Relaxed point defects in GeSi3C4 (P-43m)

Each is one defect in a periodic cell, named by the atoms that it adds and removes. Nearby atoms may have rearranged, and its site needn't be the most stable one. Unless it was free, the lattice is the bulk crystal's, which may come from another functional.

One interstitial C atom (C37Ge9Si27, charge +1, atomic moments summing to 0.6 μB), loosely relaxed in r2SCAN+rVV10:
73
Lattice="0 -4.4033 -8.8066 -8.8066 0 4.4033 -4.4033 8.8066 0" pbc="T T T"
C -3.291 1.164 -7.676
C -5.574 3.256 -7.66
Si -4.336 -2.189 -6.661
Si -6.584 0.01 -6.612
Si -2.236 0.057 -6.594
Si -4.4 2.225 -6.611
Si -6.629 4.405 -6.59
C -5.421 -3.284 -5.642
C -7.651 -1.15 -5.538
C -3.268 -1.113 -5.531
C -5.53 1.148 -5.544
C -7.671 3.252 -5.539
C -3.256 3.3 -5.543
C -5.649 5.533 -5.438
Si -6.395 -2.15 -4.58
Ge -8.797 -0.012 -4.391
Ge -4.397 0.03 -4.414
Si -10.998 2.199 -4.391
Si -6.598 2.197 -4.405
Ge -8.778 4.39 -4.412
Ge -4.413 4.418 -4.392
Si -2.262 -2.19 -4.342
C -7.03 -3.378 -3.388
C -10.012 -1.07 -3.263
C -5.513 -1.136 -3.273
C -1.147 -1.125 -3.253
C -7.649 1.106 -3.274
C -3.287 1.149 -3.281
C -9.862 3.202 -3.272
C -5.541 3.269 -3.269
C -8.325 -3.216 -3.203
C -7.706 5.53 -3.235
Si -6.611 -0.026 -2.209
Si -2.237 0.013 -2.225
Si -8.755 2.16 -2.193
Si -4.417 2.203 -2.201
Si -6.606 4.401 -2.196
Si -8.803 6.601 -2.178
Si -4.408 6.606 -2.201
Si -10.794 4.296 -2.095
Si -9.058 -2.094 -2.033
C -1.18 1.164 -1.199
C -7.704 -1.154 -1.129
C -3.271 -1.128 -1.133
C -9.937 1.148 -1.124
C -5.54 1.114 -1.138
C -7.657 3.26 -1.125
C -3.284 3.278 -1.139
C -9.895 5.541 -1.069
C -5.543 5.548 -1.134
Ge -0.177 -0.074 -0.128
Ge -8.814 0.013 0.023
Ge -4.401 -0.003 0.001
Si -11.005 2.211 0.013
Si -6.587 2.195 -0.001
Si -2.212 2.222 -0.018
Ge -8.771 4.387 0.038
Ge -4.406 4.419 -0.006
Si -11.017 6.592 0.013
Si -6.628 6.589 0.001
C -7.662 1.134 1.135
C -3.235 1.131 1.101
C -9.937 3.273 1.145
C -5.52 3.272 1.128
C -12.084 5.54 1.143
C -7.667 5.529 1.15
C -9.939 7.659 1.13
Si -6.578 0.006 2.183
Si -8.796 2.201 2.188
Si -11.012 4.404 2.208
Si -8.81 6.595 2.209
C -9.939 5.527 3.274
C -12.064 7.698 3.28

One interstitial C atom (C37Ge9Si27, charge +3, atomic moments summing to 0.6 μB), relaxed in r2SCAN+rVV10:
73
Lattice="0 -4.4033 -8.8066 -8.8066 0 4.4033 -4.4033 8.8066 0" pbc="T T T"
C -3.267 1.116 -7.686
C -5.497 3.275 -7.656
Si -4.38 -2.214 -6.646
Si -2.199 -0.002 -6.615
Si -4.398 2.16 -6.609
Si -6.599 4.402 -6.606
C -5.51 -3.293 -5.584
C -7.695 -1.108 -5.586
C -3.263 -1.166 -5.544
C -5.551 1.096 -5.532
C -3.296 3.22 -5.515
C -7.665 3.258 -5.548
C -5.524 5.527 -5.544
Si -6.606 -2.196 -4.622
Si -2.171 -2.211 -4.413
Ge -8.813 0.001 -4.409
Ge -4.364 -0.022 -4.446
Si -10.998 2.16 -4.428
Si -6.605 2.195 -4.404
Si -2.21 2.163 -4.408
Ge -8.798 4.392 -4.415
Ge -4.406 4.398 -4.4
C -9.937 -1.138 -3.275
C -1.131 -1.141 -3.262
C -7.67 1.117 -3.283
C -3.285 1.085 -3.253
C -9.918 3.221 -3.298
C -5.522 3.248 -3.281
C -7.631 5.507 -3.293
C -7.522 -3.163 -3.167
C -5.642 -1.293 -3.163
C -6.2 -2.623 -2.62
Si -8.849 -2.147 -2.15
Si -2.167 -0.004 -2.194
Si -8.797 2.167 -2.211
Si -4.402 2.191 -2.202
Si -11.012 4.183 -2.198
Si -6.567 4.378 -2.213
Si -8.593 6.606 -2.197
Si -4.404 6.594 -2.207
Si -6.657 0.039 -2.149
C -10.049 5.639 -1.291
C -7.668 3.258 -1.166
C -3.255 3.252 -1.151
C -7.713 -1.095 -1.096
C -3.222 -1.113 -1.108
C -9.949 1.129 -1.141
C -5.532 1.129 -1.138
C -1.091 1.153 -1.125
C -5.523 5.526 -1.14
Ge -8.833 0.024 0.025
Ge -4.4 0.003 0.001
Si -6.597 2.196 -0.001
Si -2.194 2.201 -0.003
Ge -8.767 4.36 -0.023
Ge -4.388 4.385 -0.017
Si -6.565 6.601 -0.005
Si -11.063 6.654 0.039
C -7.672 1.138 1.128
C -3.252 1.12 1.116
C -9.956 3.275 1.095
C -5.528 3.261 1.119
C -12.076 5.528 1.128
C -7.687 5.55 1.087
C -9.931 7.665 1.119
Si -6.598 -0.011 2.169
Si -8.803 2.207 2.168
Si -11.009 4.399 2.194
Si -6.603 4.398 2.157
Si -8.808 6.603 2.193
C -9.93 5.521 3.247
C -12.046 7.666 3.26
Ge -13.19 8.762 4.36

One interstitial C atom (C37Ge9Si27, charge -1, atomic moments summing to 0.4 μB), loosely relaxed in r2SCAN+rVV10:
73
Lattice="0 -4.4033 -8.8066 -8.8066 0 4.4033 -4.4033 8.8066 0" pbc="T T T"
C -3.276 1.144 -7.657
C -5.479 3.314 -7.645
Si -4.333 -2.196 -6.685
Si -2.22 0.015 -6.581
Si -6.587 0.055 -6.625
Si -4.393 2.215 -6.569
Si -6.591 4.414 -6.581
C -5.401 -3.382 -5.819
C -7.728 -1.048 -5.669
C -3.298 -1.138 -5.514
C -5.543 1.132 -5.5
C -3.276 3.246 -5.485
C -7.68 3.287 -5.509
C -5.577 5.546 -5.471
Si -6.745 -2.451 -5.057
Ge -8.698 -4.297 -4.382
Si -2.236 -2.197 -4.356
Ge -8.782 -0.008 -4.378
Si -11.001 2.206 -4.388
Si -6.618 2.212 -4.378
Si -2.243 2.18 -4.372
Ge -4.413 4.402 -4.374
Ge -8.861 4.466 -4.385
Ge -4.492 -0.071 -4.336
C -6.322 -2.443 -3.402
C -9.961 3.285 -3.253
C -9.941 -1.12 -3.239
C -1.154 -1.125 -3.238
C -7.686 1.142 -3.233
C -3.311 1.092 -3.235
C -5.549 3.271 -3.235
C -7.703 5.551 -3.234
C -7.64 -3.186 -2.982
C -5.605 -1.142 -3.018
Si -2.211 -0.01 -2.157
Si -8.828 2.217 -2.183
Si -4.411 2.199 -2.172
Si -6.62 4.417 -2.18
Si -4.413 6.615 -2.179
Si -8.861 -2.163 -2.09
Si -6.64 0.048 -2.095
Si -10.977 4.406 -2.115
Si -8.835 6.568 -2.117
C -7.705 -1.107 -1.055
C -3.24 -1.141 -1.093
C -9.965 1.145 -1.112
C -1.124 1.146 -1.131
C -5.531 1.164 -1.074
C -7.682 3.277 -1.109
C -3.261 3.275 -1.12
C -5.54 5.551 -1.117
C -9.926 5.497 -1.024
Ge -8.845 0.016 0.033
Ge -4.384 -0.008 0.015
Si -6.601 2.224 0.023
Si -2.168 2.207 -0.003
Ge -4.395 4.424 -0.001
Si -11.012 6.579 0.02
Si -6.565 6.651 0.026
Ge -8.794 4.4 0.063
C -7.685 1.139 1.124
C -3.208 1.133 1.1
C -9.972 3.253 1.142
C -5.523 3.3 1.135
C -7.646 5.575 1.139
C -9.93 7.626 1.105
C -12.091 5.539 1.163
Si -6.602 -0.06 2.123
Si -8.841 2.197 2.177
Si -11.006 4.407 2.219
Si -8.793 6.613 2.22
C -9.926 5.533 3.29
C -12.057 7.669 3.275

One interstitial Ge atom (C36Ge10Si27, charge +2), loosely relaxed in r2SCAN+rVV10:
73
Lattice="0 -4.4033 -8.8066 -8.8066 0 4.4033 -4.4033 8.8066 0" pbc="T T T"
C -3.28 1.128 -7.688
C -5.503 3.25 -7.704
Si -6.537 4.4 -6.678
Si -4.385 -2.186 -6.621
Si -2.212 0.006 -6.614
Si -4.425 2.162 -6.624
C -7.521 3.099 -5.708
C -5.545 -3.273 -5.573
C -7.759 -1.06 -5.612
C -5.526 1.081 -5.559
C -3.269 -1.139 -5.54
C -3.361 3.195 -5.472
C -5.552 5.523 -5.538
Ge -8.555 4.159 -4.661
Si -6.772 -2.037 -4.491
Si -2.195 -2.187 -4.42
Ge -8.862 0.037 -4.407
Ge -4.385 -0.001 -4.417
Si -6.55 2.12 -4.409
Si -11.042 2.188 -4.44
Si -2.222 2.171 -4.382
Ge -4.457 4.401 -4.369
Ge -9.832 5.388 -3.416
C -7.753 -3.264 -3.274
C -9.958 -1.12 -3.277
C -5.562 -1.067 -3.264
C -1.152 -1.131 -3.268
C -7.695 1.133 -3.289
C -3.284 1.118 -3.257
C -9.956 3.235 -3.281
C -5.565 3.242 -3.268
C -7.659 5.524 -3.277
Si -8.85 -2.178 -2.191
Si -6.636 0.031 -2.179
Si -2.188 0.023 -2.202
Si -8.809 2.181 -2.193
Si -4.414 2.19 -2.195
Si -6.608 4.37 -2.182
Si -4.426 6.6 -2.211
Si -4.339 -2.054 -2.051
Si -11.183 4.316 -2.045
C -7.694 -1.129 -1.132
C -3.214 -1.066 -1.067
C -9.964 1.138 -1.137
C -5.547 1.137 -1.122
C -1.136 1.15 -1.146
C -7.692 3.251 -1.14
C -3.283 3.264 -1.14
C -9.968 5.542 -1.07
C -5.55 5.529 -1.146
Ge -8.827 0.006 0
Ge -4.42 0.036 0.032
Ge -0.019 -0.009 -0.041
Si -6.616 2.196 0.002
Si -2.205 2.211 -0.009
Ge -8.814 4.366 -0.003
Ge -4.412 4.394 -0.011
Si -11.05 6.619 0.026
Si -6.582 6.592 -0.002
C -7.693 1.139 1.132
C -3.259 1.133 1.138
C -9.975 3.263 1.116
C -5.544 3.258 1.13
C -12.109 5.53 1.132
C -7.672 5.508 1.076
C -9.942 7.673 1.132
Si -8.819 6.534 2.117
Si -6.634 -0.014 2.178
Si -8.847 2.204 2.169
Si -11.035 4.396 2.188
Si -6.608 4.408 2.159
C -9.961 5.549 3.237
C -12.087 7.674 3.25

One C vacancy (C79Ge20Si60, charge +2), relaxed in r2SCAN+rVV10:
159
Lattice="4.4033 8.8066 8.8066 8.8066 -4.4033 8.8066 4.4033 8.8066 -8.8066" pbc="T T T"
C 5.526 7.669 -5.528
Si 6.618 6.587 -4.384
Ge 4.404 8.807 -4.381
Si 6.598 11.003 -4.39
C 5.536 5.535 -3.267
C 7.672 7.672 -3.266
C 5.538 9.941 -3.264
C 7.669 12.074 -3.275
Si 2.21 4.421 -2.22
Si 6.611 4.403 -2.201
Si 4.405 6.606 -2.199
Si 8.809 6.601 -2.196
Si 6.605 8.805 -2.191
Si 8.804 11.01 -2.199
Si 6.61 13.211 -2.197
C 5.537 3.268 -1.132
C 3.264 5.538 -1.133
C 7.672 5.537 -1.133
C 5.535 7.671 -1.132
C 9.939 7.673 -1.133
C 7.673 9.942 -1.134
C 7.681 14.351 -1.131
Si 2.285 2.289 -0.12
Ge 0.047 0.045 0.046
Ge 4.407 4.41 -0.012
Ge 8.805 4.402 0
Si 6.602 6.603 0
Si 10.992 6.603 -0.001
Ge 4.404 8.808 0.004
Ge 8.8 8.805 0.002
Si 6.606 11.008 0.004
Si 11.005 11.012 0
Ge 8.808 13.207 0.003
C 5.54 1.136 1.135
C 3.242 3.246 1.139
C 7.673 3.269 1.136
C 5.527 5.531 1.138
C 9.94 5.537 1.136
C 7.668 7.668 1.135
C 12.071 7.677 1.12
C 5.538 9.942 1.135
C 9.938 9.94 1.132
C 7.676 12.075 1.136
C 9.946 14.344 1.137
C 12.108 3.297 1.151
Si 4.413 2.197 2.196
Si 8.81 2.203 2.2
Si 6.604 4.402 2.202
Si 10.995 4.4 2.201
Si 4.4 6.608 2.202
Si 8.799 6.604 2.202
Si 6.602 8.806 2.201
Si 10.99 8.823 2.213
Si 8.805 11.008 2.204
Si 6.608 13.209 2.201
Si 11.011 13.206 2.205
Si 8.808 15.397 2.203
Si 2.289 -0.12 2.289
Si 13.089 6.692 2.289
C 3.244 1.14 3.246
C 14.348 7.649 3.246
C 7.673 1.139 3.269
C 5.528 3.27 3.268
C 9.942 3.27 3.27
C 3.263 5.534 3.266
C 7.668 5.537 3.27
C 12.073 5.522 3.276
C 5.535 7.671 3.27
C 9.941 7.67 3.27
C 7.672 9.94 3.269
C 12.077 9.94 3.269
C 9.944 12.073 3.271
C 7.676 14.344 3.27
C 12.082 14.344 3.274
Ge 4.409 -0.013 4.411
Ge 8.806 0.001 4.399
Si 6.604 2.204 4.4
Si 11.009 2.202 4.401
Ge 4.401 4.409 4.406
Ge 8.802 4.403 4.402
Si 6.603 6.607 4.403
Si 10.992 6.615 4.421
Ge 4.403 8.808 4.4
Ge 8.804 8.809 4.402
Ge 13.199 8.814 4.412
Si 6.605 11.009 4.397
Si 11.011 11.013 4.406
Ge 8.809 13.208 4.4
Ge 13.22 13.207 4.413
C 7.672 -1.132 5.538
C 5.53 1.138 5.531
C 9.937 1.137 5.535
C 7.668 3.271 5.536
C 12.075 3.267 5.539
C 5.536 5.548 5.547
C 9.939 5.534 5.539
C 7.674 7.673 5.538
C 12.079 7.669 5.538
C 5.539 9.943 5.537
C 9.944 9.938 5.538
C 14.351 9.936 5.534
C 7.672 12.076 5.538
C 12.08 12.075 5.542
C 14.357 14.345 5.551
Si 8.804 -2.202 6.59
Si 6.6 -0.002 6.603
Si 8.803 2.206 6.603
Si 6.604 4.405 6.606
Si 11.008 4.404 6.61
Si 4.403 6.616 6.616
Si 8.807 6.607 6.606
Si 13.213 6.607 6.617
Si 6.606 8.806 6.59
Si 11.014 8.81 6.609
Si 8.823 11.019 6.589
Si 13.215 11.009 6.608
Si 15.425 13.205 6.617
C 7.701 -3.254 7.702
C 9.925 -1.127 7.667
C 7.666 1.135 7.668
C 5.537 3.271 7.671
C 9.938 3.27 7.671
C 7.675 5.539 7.673
C 12.077 5.538 7.673
C 5.556 7.701 7.702
C 9.944 7.674 7.672
C 14.35 7.676 7.674
C 7.679 9.928 7.669
C 12.082 9.943 7.673
C 14.354 12.078 7.677
Ge 8.802 0.019 8.804
Si 11.007 2.21 8.807
Ge 8.807 4.403 8.808
Si 6.608 6.591 8.806
Si 11.016 6.607 8.808
Ge 8.826 8.807 8.806
Ge 13.219 8.812 8.809
Si 11.017 11.009 8.807
Si 15.425 11.018 8.804
C 9.936 1.137 9.939
C 7.672 3.269 9.942
C 12.073 3.27 9.942
C 9.944 5.539 9.939
C 7.682 7.67 9.928
C 12.081 7.677 9.941
C 14.359 9.953 9.942
Si 11 0.013 11.002
Si 8.806 2.21 11.011
Si 11.012 4.405 11.011
Si 8.827 6.589 11.021
Si 13.213 6.606 11.008
Si 11.018 8.808 11.008
C 9.944 3.27 12.079
C 12.076 5.542 12.077
C 9.943 7.675 12.076
C 14.346 7.675 12.076
Si 11.012 2.206 13.211
Si 11.013 6.603 13.213
C 12.082 3.272 14.351
